Relaxed structures from a DFT study of these cases:
- MoO2Cl2 adsorbed on a full inhibitor layer of trichloro(propyl)silane (bound by Si(nPr)Cl3 → SiC3H7* + 3 Cl*; 2.0 per nm²) on bare Mo(110)
- the reaction MoO2Cl2 → MoOCl2* + O* at a full inhibitor layer of trichloro(propyl)silane (bound by Si(nPr)Cl3 → SiC3H7* + 3 Cl*; 2.0 per nm²) on bare Mo(110)
- the reaction MoO2Cl2 → MoO2Cl* + Cl* at a full inhibitor layer of trichloro(propyl)silane (bound by Si(nPr)Cl3 → SiC3H7* + 3 Cl*; 2.0 per nm²) on bare Mo(110)
- the reaction Mo-[C3H7Si]* + MoO2Cl2 → Mo-MoOCl2(O[C3H7Si])* at a full inhibitor layer of trichloro(propyl)silane (bound by Si(nPr)Cl3 → SiC3H7* + 3 Cl*; 2.0 per nm²) on bare Mo(110)
- MoO2Cl2 adsorbed on a full inhibitor layer of trichloro(propyl)silane (bound by Si(nPr)Cl3 → SiC3H7* + 3 Cl*; 2.0 per nm²), less one molecule per cell, on bare Mo(110)
- the reaction MoO2Cl2 → MoO2Cl* + Cl* at a full inhibitor layer of trichloro(propyl)silane (bound by Si(nPr)Cl3 → SiC3H7* + 3 Cl*; 2.0 per nm²), less one molecule per cell, on bare Mo(110)

They can include metastable forms and reference structures, such as a clean host or a free molecule. Learned potentials proposed many of the starting structures, and made any amorphous part.

A slab (C9Cl11H21Mo89O2Si3), relaxed in r2SCAN+rVV10 with the first 44 atoms held:
135
Lattice="12.9631 0 0 -6.1003 11.8623 0 0 0 27.5" pbc="T T F"
Mo 6.482 0 6
Mo 9.15 0.539 6
Mo 11.819 1.078 6
Mo 1.525 1.618 6
Mo 4.194 2.157 6
Mo 6.863 2.696 6
Mo 9.532 3.235 6
Mo -0.762 3.774 6
Mo 1.906 4.314 6
Mo 4.575 4.853 6
Mo 7.244 5.392 6
Mo -3.05 5.931 6
Mo -0.381 6.47 6
Mo 2.288 7.01 6
Mo 4.957 7.549 6
Mo 7.625 8.088 6
Mo -2.669 8.627 6
Mo 0 9.166 6
Mo 2.669 9.706 6
Mo 5.338 10.245 6
Mo -4.957 10.784 6
Mo -2.288 11.323 6
Mo 0 0 8.223
Mo 2.669 0.539 8.223
Mo 5.338 1.078 8.223
Mo 8.007 1.618 8.223
Mo 10.676 2.157 8.223
Mo 0.381 2.696 8.223
Mo 3.05 3.235 8.223
Mo 5.719 3.774 8.223
Mo 8.388 4.314 8.223
Mo -1.906 4.853 8.223
Mo 0.763 5.392 8.223
Mo 3.431 5.931 8.223
Mo 6.1 6.47 8.223
Mo 8.769 7.01 8.223
Mo -1.525 7.549 8.223
Mo 1.144 8.088 8.223
Mo 3.813 8.627 8.223
Mo 6.482 9.166 8.223
Mo -3.813 9.706 8.223
Mo -1.144 10.245 8.223
Mo 1.525 10.784 8.223
Mo 4.194 11.323 8.223
Mo 9.167 0.502 10.431
Mo 11.813 1.1 10.405
Mo 6.87 2.671 10.427
Mo 9.538 3.274 10.438
Mo 4.574 4.853 10.39
Mo -0.388 6.432 10.439
Mo 2.279 7.037 10.428
Mo -2.659 8.607 10.409
Mo -0.016 9.204 10.433
Mo -4.955 10.783 10.418
Mo 1.537 1.604 10.457
Mo 4.17 2.152 10.488
Mo -0.748 3.779 10.45
Mo 1.899 4.314 10.451
Mo 7.249 5.393 10.453
Mo 9.897 5.927 10.452
Mo 4.981 7.55 10.498
Mo 7.614 8.1 10.466
Mo 2.692 9.72 10.475
Mo 5.339 10.24 10.542
Mo -2.286 11.325 10.539
Mo 0.361 11.849 10.476
Mo 8.032 1.665 12.518
Mo 10.645 2.149 12.544
Mo 1.115 8.045 12.523
Mo -0.053 0.136 12.629
Mo 2.578 0.507 12.622
Mo 0.365 2.768 12.577
Mo 5.73 3.823 12.579
Mo 3.41 5.886 12.582
Mo 8.783 6.932 12.575
Mo -1.498 7.554 12.55
Mo 6.578 9.2 12.632
Mo -3.742 9.571 12.637
Mo 3.098 3.175 12.661
Mo 8.347 4.248 12.695
Mo -1.907 4.854 12.727
Mo 0.799 5.456 12.692
Mo 6.042 6.521 12.675
Mo -1.136 10.178 12.666
Mo 1.53 10.783 12.66
Mo 4.197 11.402 12.659
Mo 5.452 1.133 12.857
Mo 3.692 8.573 12.871
Si 6.906 2.768 14.434
Si 2.232 6.946 14.44
Si 4.515 4.802 14.452
Cl -5.015 10.714 14.468
Cl 11.421 0.886 14.586
Cl 3.469 1.585 14.638
Cl -0.24 4.212 14.584
Cl 9.394 5.481 14.589
Cl 5.636 8.113 14.616
Cl -2.239 8.849 14.588
Cl 3.16 10.348 14.615
Cl -0.078 11.247 14.623
H 8.548 0.903 15.954
H 1.404 9.199 16.191
C 7.096 2.474 16.284
C 4.448 4.664 16.33
C 2.03 7.131 16.309
H 0.085 8.065 16.298
H 9.249 2.453 16.362
H 6.253 1.848 16.603
C 8.422 1.777 16.604
H 4.691 3.626 16.579
H 3.412 4.816 16.646
H 6.402 5.518 16.696
H 1.651 6.188 16.722
C 1.086 8.279 16.685
H 7.031 3.415 16.835
H 3.019 7.296 16.752
H 5.093 6.649 16.895
C 5.383 5.613 17.087
Cl 8.318 7.93 17.089
Cl -1.456 6.016 17.441
O 8.552 4.819 17.995
C 8.506 1.349 18.063
Mo 9.389 6.27 18.196
C 1.033 8.509 18.19
H 7.703 0.649 18.309
H 9.457 0.855 18.276
H 0.325 9.301 18.443
C 5.372 5.347 18.586
H 2.014 8.801 18.572
H 8.414 2.212 18.724
H 0.726 7.604 18.718
H 5.721 4.336 18.807
H 4.362 5.451 18.99
H 6.02 6.047 19.119
O 9.424 6.639 19.836

A slab (C9Cl11H21Mo89O2Si3), relaxed in r2SCAN+rVV10 with the first 44 atoms held:
135
Lattice="12.9631 0 0 -6.1003 11.8623 0 0 0 27.5" pbc="T T F"
Mo 6.482 0 6
Mo 9.15 0.539 6
Mo 11.819 1.078 6
Mo 1.525 1.618 6
Mo 4.194 2.157 6
Mo 6.863 2.696 6
Mo 9.532 3.235 6
Mo -0.762 3.774 6
Mo 1.906 4.314 6
Mo 4.575 4.853 6
Mo 7.244 5.392 6
Mo -3.05 5.931 6
Mo -0.381 6.47 6
Mo 2.288 7.01 6
Mo 4.957 7.549 6
Mo 7.625 8.088 6
Mo -2.669 8.627 6
Mo 0 9.166 6
Mo 2.669 9.706 6
Mo 5.338 10.245 6
Mo -4.957 10.784 6
Mo -2.288 11.323 6
Mo 0 0 8.223
Mo 2.669 0.539 8.223
Mo 5.338 1.078 8.223
Mo 8.007 1.618 8.223
Mo 10.676 2.157 8.223
Mo 0.381 2.696 8.223
Mo 3.05 3.235 8.223
Mo 5.719 3.774 8.223
Mo 8.388 4.314 8.223
Mo -1.906 4.853 8.223
Mo 0.763 5.392 8.223
Mo 3.431 5.931 8.223
Mo 6.1 6.47 8.223
Mo 8.769 7.01 8.223
Mo -1.525 7.549 8.223
Mo 1.144 8.088 8.223
Mo 3.813 8.627 8.223
Mo 6.482 9.166 8.223
Mo -3.813 9.706 8.223
Mo -1.144 10.245 8.223
Mo 1.525 10.784 8.223
Mo 4.194 11.323 8.223
Mo 9.169 0.502 10.431
Mo 11.818 1.1 10.412
Mo 1.536 1.607 10.449
Mo 6.872 2.672 10.428
Mo 9.539 3.273 10.438
Mo 4.573 4.852 10.39
Mo -0.389 6.433 10.438
Mo 2.278 7.037 10.429
Mo -2.66 8.609 10.411
Mo -0.016 9.203 10.432
Mo -4.956 10.782 10.421
Mo 4.173 2.153 10.482
Mo -0.748 3.779 10.452
Mo 1.897 4.315 10.45
Mo 7.249 5.391 10.451
Mo 9.897 5.927 10.451
Mo 4.977 7.548 10.495
Mo 7.614 8.102 10.469
Mo 2.691 9.719 10.475
Mo 5.34 10.239 10.546
Mo -2.282 11.322 10.53
Mo 0.364 11.849 10.478
Mo 8.036 1.664 12.519
Mo 10.65 2.149 12.546
Mo -1.502 7.554 12.55
Mo 1.111 8.046 12.523
Mo -0.023 0.13 12.637
Mo 2.596 0.523 12.6
Mo 0.372 2.762 12.576
Mo 5.73 3.821 12.581
Mo 3.407 5.883 12.581
Mo 8.781 6.936 12.572
Mo 6.566 9.191 12.641
Mo -3.749 9.597 12.644
Mo 3.097 3.177 12.656
Mo 8.349 4.251 12.697
Mo -1.907 4.858 12.725
Mo 0.796 5.458 12.695
Mo 6.04 6.517 12.671
Mo -1.149 10.186 12.663
Mo 1.534 10.777 12.662
Mo 4.2 11.403 12.655
Mo 5.457 1.132 12.85
Mo 3.693 8.569 12.874
Si 6.91 2.769 14.433
Si 2.227 6.945 14.44
Si 4.506 4.793 14.451
Cl -5.13 10.581 14.491
Cl 11.428 0.882 14.581
Cl 3.449 1.576 14.64
Cl -0.239 4.201 14.583
Cl 9.391 5.486 14.59
Cl 5.605 8.087 14.613
Cl -2.239 8.851 14.585
Cl 3.159 10.349 14.607
Cl -0.078 11.249 14.616
H 8.573 0.911 15.943
H 1.441 9.208 16.198
C 7.096 2.457 16.281
C 4.443 4.652 16.329
C 2.032 7.129 16.31
H 0.104 8.095 16.302
H 9.249 2.47 16.357
H 6.263 1.813 16.588
C 8.434 1.778 16.597
H 4.684 3.612 16.573
H 3.408 4.805 16.649
H 6.4 5.498 16.687
H 1.64 6.191 16.721
C 1.108 8.292 16.69
H 7.015 3.389 16.845
H 3.024 7.278 16.752
H 5.096 6.632 16.902
C 5.385 5.594 17.086
Cl 8.288 7.925 17.078
Cl -1.461 6.06 17.435
O 8.561 4.812 17.965
C 8.527 1.343 18.054
Mo 9.376 6.273 18.179
C 1.06 8.522 18.195
H 7.745 0.618 18.293
H 9.492 0.879 18.265
H 0.364 9.325 18.448
C 5.383 5.321 18.583
H 2.046 8.799 18.577
H 8.408 2.2 18.72
H 0.739 7.621 18.722
H 5.726 4.305 18.797
H 4.378 5.431 18.998
H 6.041 6.012 19.115
O 9.394 6.634 19.82

A slab (C9Cl11H21Mo89O2Si3), relaxed in r2SCAN+rVV10 with the first 44 atoms held:
135
Lattice="12.9631 0 0 -6.1003 11.8623 0 0 0 27.5" pbc="T T F"
Mo 6.482 0 6
Mo 9.15 0.539 6
Mo 11.819 1.078 6
Mo 1.525 1.618 6
Mo 4.194 2.157 6
Mo 6.863 2.696 6
Mo 9.532 3.235 6
Mo -0.762 3.774 6
Mo 1.906 4.314 6
Mo 4.575 4.853 6
Mo 7.244 5.392 6
Mo -3.05 5.931 6
Mo -0.381 6.47 6
Mo 2.288 7.01 6
Mo 4.957 7.549 6
Mo 7.625 8.088 6
Mo -2.669 8.627 6
Mo 0 9.166 6
Mo 2.669 9.706 6
Mo 5.338 10.245 6
Mo -4.957 10.784 6
Mo -2.288 11.323 6
Mo 0 0 8.223
Mo 2.669 0.539 8.223
Mo 5.338 1.078 8.223
Mo 8.007 1.618 8.223
Mo 10.676 2.157 8.223
Mo 0.381 2.696 8.223
Mo 3.05 3.235 8.223
Mo 5.719 3.774 8.223
Mo 8.388 4.314 8.223
Mo -1.906 4.853 8.223
Mo 0.763 5.392 8.223
Mo 3.431 5.931 8.223
Mo 6.1 6.47 8.223
Mo 8.769 7.01 8.223
Mo -1.525 7.549 8.223
Mo 1.144 8.088 8.223
Mo 3.813 8.627 8.223
Mo 6.482 9.166 8.223
Mo -3.813 9.706 8.223
Mo -1.144 10.245 8.223
Mo 1.525 10.784 8.223
Mo 4.194 11.323 8.223
Mo 9.181 0.51 10.424
Mo 1.539 1.604 10.446
Mo 4.218 2.15 10.448
Mo 6.889 2.683 10.44
Mo 9.551 3.259 10.418
Mo -0.758 3.78 10.45
Mo 4.562 4.854 10.439
Mo -0.427 6.472 10.42
Mo 2.279 7.009 10.426
Mo -2.666 8.639 10.443
Mo -0.033 9.191 10.434
Mo 2.678 9.696 10.43
Mo -4.97 10.78 10.419
Mo 0.391 11.854 10.448
Mo 11.832 1.094 10.455
Mo 1.891 4.298 10.475
Mo 7.238 5.383 10.473
Mo 9.904 5.931 10.476
Mo 4.949 7.535 10.471
Mo 7.606 8.085 10.498
Mo 5.338 10.236 10.538
Mo -2.27 11.325 10.483
Mo 2.654 0.496 12.536
Mo 8.048 1.679 12.504
Mo 8.78 7.023 12.533
Mo 1.105 8.059 12.522
Mo 10.668 2.177 12.573
Mo 0.729 5.46 12.625
Mo 3.395 5.89 12.554
Mo 6.491 9.156 12.638
Mo -3.852 9.729 12.646
Mo -1.128 10.223 12.596
Mo 1.54 10.774 12.618
Mo 4.147 11.351 12.604
Mo 0.031 0.051 12.704
Mo 0.502 2.642 12.727
Mo 3.111 3.139 12.712
Mo 5.664 3.825 12.672
Mo 8.363 4.301 12.724
Mo -1.98 4.827 12.711
Mo 6.109 6.419 12.746
Mo 3.678 8.587 12.746
Mo 5.461 1.13 12.828
Mo -1.507 7.53 12.767
O -0.315 4.162 13.845
Si 6.989 2.745 14.439
Cl 11.245 0.724 14.489
Cl -2.314 9.217 14.533
Cl 0.034 11.25 14.546
Cl 3.679 1.26 14.611
Cl 7.895 6.003 14.594
Si 1.957 6.998 14.629
Cl 5.363 8.02 14.569
Cl 3.095 10.3 14.571
Cl 7.588 10.355 14.584
Mo 1.643 4.395 14.654
Si 4.366 4.409 14.713
Cl -1.92 6.179 14.808
O 3.256 5.791 14.889
Cl 0.834 2.103 15.233
H 0.184 8.951 15.801
H 8.866 0.997 15.984
H 9.512 2.622 16.045
C 7.368 2.517 16.278
C 1.923 7.789 16.339
H 2.724 8.535 16.355
C 8.773 1.956 16.504
C 4.548 4.122 16.568
H 6.623 1.835 16.705
C 0.582 8.434 16.679
H 5.046 3.171 16.756
H 7.258 3.476 16.793
Cl 0.933 4.778 16.914
H 6.251 5.439 16.882
H -0.137 7.645 16.914
H 3.533 4.021 16.967
H 4.697 6.197 17.137
H 2.181 7.016 17.065
C 5.254 5.27 17.302
H 1.368 10.243 17.576
C 0.689 9.424 17.832
C 9.086 1.776 17.983
H 10.09 1.37 18.124
H -0.284 9.857 18.076
H 8.375 1.094 18.455
H 9.035 2.731 18.511
H 1.077 8.939 18.73
C 5.36 4.996 18.797
H 5.939 4.089 18.988
H 4.369 4.855 19.234
H 5.848 5.822 19.318

A slab (C9Cl11H21Mo89O2Si3), relaxed in r2SCAN+rVV10 with the first 44 atoms held:
135
Lattice="12.9631 0 0 -6.1003 11.8623 0 0 0 27.5" pbc="T T F"
Mo 6.482 0 6
Mo 9.15 0.539 6
Mo 11.819 1.078 6
Mo 1.525 1.618 6
Mo 4.194 2.157 6
Mo 6.863 2.696 6
Mo 9.532 3.235 6
Mo -0.762 3.774 6
Mo 1.906 4.314 6
Mo 4.575 4.853 6
Mo 7.244 5.392 6
Mo -3.05 5.931 6
Mo -0.381 6.47 6
Mo 2.288 7.01 6
Mo 4.957 7.549 6
Mo 7.625 8.088 6
Mo -2.669 8.627 6
Mo 0 9.166 6
Mo 2.669 9.706 6
Mo 5.338 10.245 6
Mo -4.957 10.784 6
Mo -2.288 11.323 6
Mo 0 0 8.223
Mo 2.669 0.539 8.223
Mo 5.338 1.078 8.223
Mo 8.007 1.618 8.223
Mo 10.676 2.157 8.223
Mo 0.381 2.696 8.223
Mo 3.05 3.235 8.223
Mo 5.719 3.774 8.223
Mo 8.388 4.314 8.223
Mo -1.906 4.853 8.223
Mo 0.763 5.392 8.223
Mo 3.431 5.931 8.223
Mo 6.1 6.47 8.223
Mo 8.769 7.01 8.223
Mo -1.525 7.549 8.223
Mo 1.144 8.088 8.223
Mo 3.813 8.627 8.223
Mo 6.482 9.166 8.223
Mo -3.813 9.706 8.223
Mo -1.144 10.245 8.223
Mo 1.525 10.784 8.223
Mo 4.194 11.323 8.223
Mo 9.171 0.501 10.431
Mo 11.806 1.08 10.435
Mo 6.869 2.678 10.413
Mo 9.54 3.251 10.445
Mo 1.908 4.307 10.419
Mo 4.584 4.863 10.385
Mo 2.297 7.028 10.412
Mo -2.669 8.602 10.427
Mo -4.947 10.789 10.395
Mo 0.354 11.853 10.431
Mo 1.527 1.6 10.458
Mo 4.169 2.16 10.472
Mo -0.762 3.769 10.488
Mo 7.242 5.401 10.473
Mo 9.908 5.928 10.524
Mo -0.372 6.483 10.459
Mo 4.958 7.556 10.458
Mo 7.624 8.067 10.486
Mo -0.016 9.169 10.461
Mo 2.662 9.707 10.488
Mo 5.327 10.242 10.497
Mo -2.292 11.341 10.5
Mo 7.973 1.605 12.495
Mo 5.716 3.775 12.538
Mo 6.496 9.195 12.539
Mo -1.174 10.221 12.505
Mo 0.006 0.027 12.633
Mo 2.592 0.522 12.642
Mo 0.359 2.717 12.573
Mo 3.106 3.196 12.638
Mo 0.855 5.417 12.603
Mo 3.439 5.901 12.584
Mo 8.777 7.019 12.61
Mo 1.143 8.091 12.621
Mo -3.819 9.695 12.631
Mo 4.171 11.371 12.624
Mo 10.514 2.154 12.672
Mo 6.059 6.451 12.736
Mo 1.49 10.843 12.675
Mo 5.405 1.094 12.85
Mo 8.387 4.166 12.827
Mo -1.79 4.935 12.758
Mo -1.499 7.458 12.813
Mo 3.771 8.557 12.762
O -0.135 4.198 13.938
Si 6.846 2.67 14.418
Cl 11.457 0.696 14.539
Si 4.563 4.785 14.452
Cl 3.518 1.68 14.605
Cl 10.115 3.747 14.618
Cl 7.774 5.917 14.562
Si 2.363 6.784 14.61
Cl -3.195 8.239 14.551
Cl 5.631 8.327 14.627
Cl 3.07 10.324 14.573
Cl -4.641 11.132 14.574
Cl -0.252 11.17 14.593
Cl -0.144 8.098 14.802
Mo 0.189 5.573 15.333
H 7.907 0.403 16.129
H 9.133 1.645 16.11
H 3.768 8.02 16.238
C 7.112 2.404 16.273
C 4.509 4.548 16.326
O 1.16 4.585 16.295
C 2.831 7.47 16.344
H 4.725 3.492 16.504
C 8.189 1.358 16.58
H 3.467 4.674 16.635
H 1.544 9.205 16.593
H 6.164 2.084 16.719
H 7.375 3.359 16.74
Cl -1.571 6.098 16.791
H 6.483 5.222 16.906
H 3.057 6.579 16.935
H 5.276 6.471 16.975
C 5.443 5.411 17.18
C 1.852 8.321 17.158
H 0.938 7.76 17.376
C 8.394 1.177 18.079
H 9.159 0.425 18.282
H 3.381 9.371 18.281
H 8.711 2.113 18.546
C 2.491 8.765 18.47
H 7.469 0.857 18.564
C 5.246 5.133 18.664
H 5.451 4.085 18.894
H 4.216 5.34 18.966
H 2.797 7.904 19.069
H 1.794 9.359 19.064
H 5.908 5.749 19.276

A slab (C9Cl11H21Mo89O2Si3), relaxed in r2SCAN+rVV10 with the first 44 atoms held:
135
Lattice="12.9631 0 0 -6.1003 11.8623 0 0 0 27.5" pbc="T T F"
Mo 6.482 0 6
Mo 9.15 0.539 6
Mo 11.819 1.078 6
Mo 1.525 1.618 6
Mo 4.194 2.157 6
Mo 6.863 2.696 6
Mo 9.532 3.235 6
Mo -0.762 3.774 6
Mo 1.906 4.314 6
Mo 4.575 4.853 6
Mo 7.244 5.392 6
Mo -3.05 5.931 6
Mo -0.381 6.47 6
Mo 2.288 7.01 6
Mo 4.957 7.549 6
Mo 7.625 8.088 6
Mo -2.669 8.627 6
Mo 0 9.166 6
Mo 2.669 9.706 6
Mo 5.338 10.245 6
Mo -4.957 10.784 6
Mo -2.288 11.323 6
Mo 0 0 8.223
Mo 2.669 0.539 8.223
Mo 5.338 1.078 8.223
Mo 8.007 1.618 8.223
Mo 10.676 2.157 8.223
Mo 0.381 2.696 8.223
Mo 3.05 3.235 8.223
Mo 5.719 3.774 8.223
Mo 8.388 4.314 8.223
Mo -1.906 4.853 8.223
Mo 0.763 5.392 8.223
Mo 3.431 5.931 8.223
Mo 6.1 6.47 8.223
Mo 8.769 7.01 8.223
Mo -1.525 7.549 8.223
Mo 1.144 8.088 8.223
Mo 3.813 8.627 8.223
Mo 6.482 9.166 8.223
Mo -3.813 9.706 8.223
Mo -1.144 10.245 8.223
Mo 1.525 10.784 8.223
Mo 4.194 11.323 8.223
Mo 11.81 1.071 10.369
Mo 6.883 2.685 10.435
Mo 9.53 3.234 10.427
Mo 4.572 4.858 10.386
Mo -0.379 6.469 10.425
Mo 2.274 7.028 10.422
Mo -2.68 8.612 10.44
Mo -0.031 9.197 10.435
Mo -4.954 10.784 10.419
Mo 0.37 11.855 10.436
Mo 9.167 0.519 10.454
Mo 1.537 1.617 10.489
Mo 4.189 2.146 10.467
Mo -0.748 3.787 10.474
Mo 1.915 4.311 10.453
Mo 7.255 5.39 10.474
Mo -3.042 5.917 10.478
Mo 4.976 7.557 10.487
Mo 7.601 8.089 10.462
Mo 2.688 9.725 10.451
Mo 5.329 10.245 10.529
Mo -2.299 11.324 10.532
Mo 7.903 1.631 12.542
Mo 0.343 2.669 12.538
Mo 5.691 3.797 12.526
Mo 1.149 8.068 12.495
Mo 12.893 0.103 12.631
Mo 2.591 0.499 12.622
Mo 10.671 2.193 12.628
Mo -1.891 4.875 12.569
Mo 3.447 5.899 12.563
Mo 6.582 9.2 12.599
Mo -1.092 10.211 12.635
Mo 1.526 10.795 12.642
Mo 4.201 11.424 12.643
Mo 5.38 1.103 12.725
Mo 8.726 6.934 12.735
Mo -1.503 7.542 12.679
Mo -3.787 9.576 12.657
Mo 3.061 3.261 12.753
Mo 8.416 4.304 12.817
Mo 0.836 5.466 12.798
Mo 6.07 6.503 12.773
Mo 3.7 8.584 12.827
O 10.103 3.64 13.831
Si 2.305 7.007 14.417
Si 4.631 4.844 14.462
Cl -0.895 5.947 14.525
Cl 5.458 8.233 14.522
Cl -4.798 11.015 14.472
Cl 11.421 0.784 14.619
Cl 3.664 1.506 14.595
Si 6.875 3.039 14.553
Cl 1.225 3.6 14.613
Cl -2.207 9.077 14.566
Cl 3.119 10.362 14.574
Cl 0.004 11.267 14.601
O 7.846 4.428 14.908
Mo 8.324 6.254 15.072
H 8.501 0.892 15.649
H 0.101 8.104 16.123
C 6.908 2.224 16.25
H 6.101 1.493 16.345
C 4.414 4.654 16.334
C 2.023 7.123 16.282
Cl 7.826 8.113 16.331
H 1.436 9.202 16.379
C 8.275 1.564 16.484
H 9.053 2.334 16.467
H 4.566 3.595 16.573
H 3.362 4.856 16.556
Cl 9.944 5.691 16.647
H 1.634 6.153 16.615
C 1.037 8.229 16.676
H 2.984 7.27 16.789
H 6.74 3.002 17.003
H 6.366 5.305 17.006
H 5.183 6.581 16.956
C 5.312 5.526 17.214
C 8.328 0.78 17.788
H 1.474 11.851 17.796
H 9.307 0.315 17.926
C 0.748 8.225 18.172
H 0.048 9.02 18.439
H 0.307 7.275 18.481
H 8.14 1.43 18.646
C 5.034 5.318 18.696
H 1.665 8.375 18.748
H 3.996 5.564 18.936
H 5.2 4.276 18.982
H 5.683 5.944 19.31

A slab (C9Cl11H21Mo89O2Si3, net moment 0.9 μB), relaxed in r2SCAN+rVV10 with the first 44 atoms held:
135
Lattice="12.9631 0 0 -6.1003 11.8623 0 0 0 27.5" pbc="T T F"
Mo 6.482 0 6
Mo 9.15 0.539 6
Mo 11.819 1.078 6
Mo 1.525 1.618 6
Mo 4.194 2.157 6
Mo 6.863 2.696 6
Mo 9.532 3.235 6
Mo -0.762 3.774 6
Mo 1.906 4.314 6
Mo 4.575 4.853 6
Mo 7.244 5.392 6
Mo -3.05 5.931 6
Mo -0.381 6.47 6
Mo 2.288 7.01 6
Mo 4.957 7.549 6
Mo 7.625 8.088 6
Mo -2.669 8.627 6
Mo 0 9.166 6
Mo 2.669 9.706 6
Mo 5.338 10.245 6
Mo -4.957 10.784 6
Mo -2.288 11.323 6
Mo 0 0 8.223
Mo 2.669 0.539 8.223
Mo 5.338 1.078 8.223
Mo 8.007 1.618 8.223
Mo 10.676 2.157 8.223
Mo 0.381 2.696 8.223
Mo 3.05 3.235 8.223
Mo 5.719 3.774 8.223
Mo 8.388 4.314 8.223
Mo -1.906 4.853 8.223
Mo 0.763 5.392 8.223
Mo 3.431 5.931 8.223
Mo 6.1 6.47 8.223
Mo 8.769 7.01 8.223
Mo -1.525 7.549 8.223
Mo 1.144 8.088 8.223
Mo 3.813 8.627 8.223
Mo 6.482 9.166 8.223
Mo -3.813 9.706 8.223
Mo -1.144 10.245 8.223
Mo 1.525 10.784 8.223
Mo 4.194 11.323 8.223
Mo 11.811 1.07 10.368
Mo 6.883 2.685 10.437
Mo 9.53 3.234 10.428
Mo 4.572 4.856 10.387
Mo -0.378 6.469 10.424
Mo 2.275 7.029 10.421
Mo -2.677 8.614 10.436
Mo -0.032 9.199 10.435
Mo -4.956 10.785 10.419
Mo 0.37 11.855 10.437
Mo 9.167 0.519 10.456
Mo 1.538 1.617 10.489
Mo 4.189 2.145 10.469
Mo -0.749 3.787 10.472
Mo 1.914 4.31 10.453
Mo 7.253 5.385 10.466
Mo 9.917 5.918 10.475
Mo 4.975 7.557 10.485
Mo 7.603 8.088 10.462
Mo 2.689 9.725 10.451
Mo 5.329 10.243 10.53
Mo -2.3 11.325 10.531
Mo 7.905 1.631 12.543
Mo 0.341 2.669 12.538
Mo 5.69 3.801 12.532
Mo 1.151 8.07 12.494
Mo 12.891 0.102 12.63
Mo 2.59 0.498 12.623
Mo 10.675 2.192 12.63
Mo -1.898 4.876 12.564
Mo 3.445 5.902 12.56
Mo 6.582 9.196 12.6
Mo -1.093 10.212 12.635
Mo 1.528 10.794 12.645
Mo 4.198 11.424 12.644
Mo 5.376 1.105 12.724
Mo 8.726 6.933 12.712
Mo -1.5 7.535 12.672
Mo -3.787 9.572 12.652
Mo 3.058 3.261 12.755
Mo 8.413 4.31 12.824
Mo 0.834 5.47 12.802
Mo 6.086 6.494 12.772
Mo 3.705 8.578 12.831
O 10.104 3.641 13.83
Si 2.304 7.007 14.419
Si 4.606 4.836 14.46
Cl -0.906 5.946 14.527
Cl 5.476 8.224 14.531
Cl -4.798 11.012 14.47
Cl 11.419 0.784 14.622
Cl 3.663 1.501 14.597
Si 6.871 3.033 14.557
Cl 1.224 3.605 14.61
Cl -2.213 9.067 14.562
Cl 3.124 10.356 14.576
Cl 0.003 11.26 14.602
O 7.851 4.413 14.932
Mo 8.378 6.216 15.13
H 8.492 0.889 15.659
H 0.099 8.109 16.1
H 6.083 1.48 16.339
C 6.889 2.213 16.252
C 4.398 4.655 16.333
C 2.016 7.123 16.283
Cl 7.864 8.088 16.366
H 1.43 9.203 16.387
C 8.255 1.555 16.496
H 9.031 2.328 16.492
H 4.548 3.597 16.573
H 3.347 4.861 16.557
H 1.626 6.153 16.614
Cl 9.975 5.656 16.725
C 1.025 8.228 16.67
H 2.973 7.272 16.796
H 5.182 6.581 16.942
H 6.713 2.989 17.005
H 6.353 5.294 17.005
C 5.301 5.526 17.207
C 8.297 0.765 17.796
H 1.449 11.829 17.789
H 9.277 0.307 17.946
C 0.711 8.212 18.161
H 0.006 9.005 18.422
H 0.263 7.26 18.454
H 8.091 1.408 18.655
C 5.018 5.332 18.691
H 1.617 8.356 18.754
H 3.984 5.594 18.927
H 5.169 4.29 18.984
H 5.675 5.954 19.301
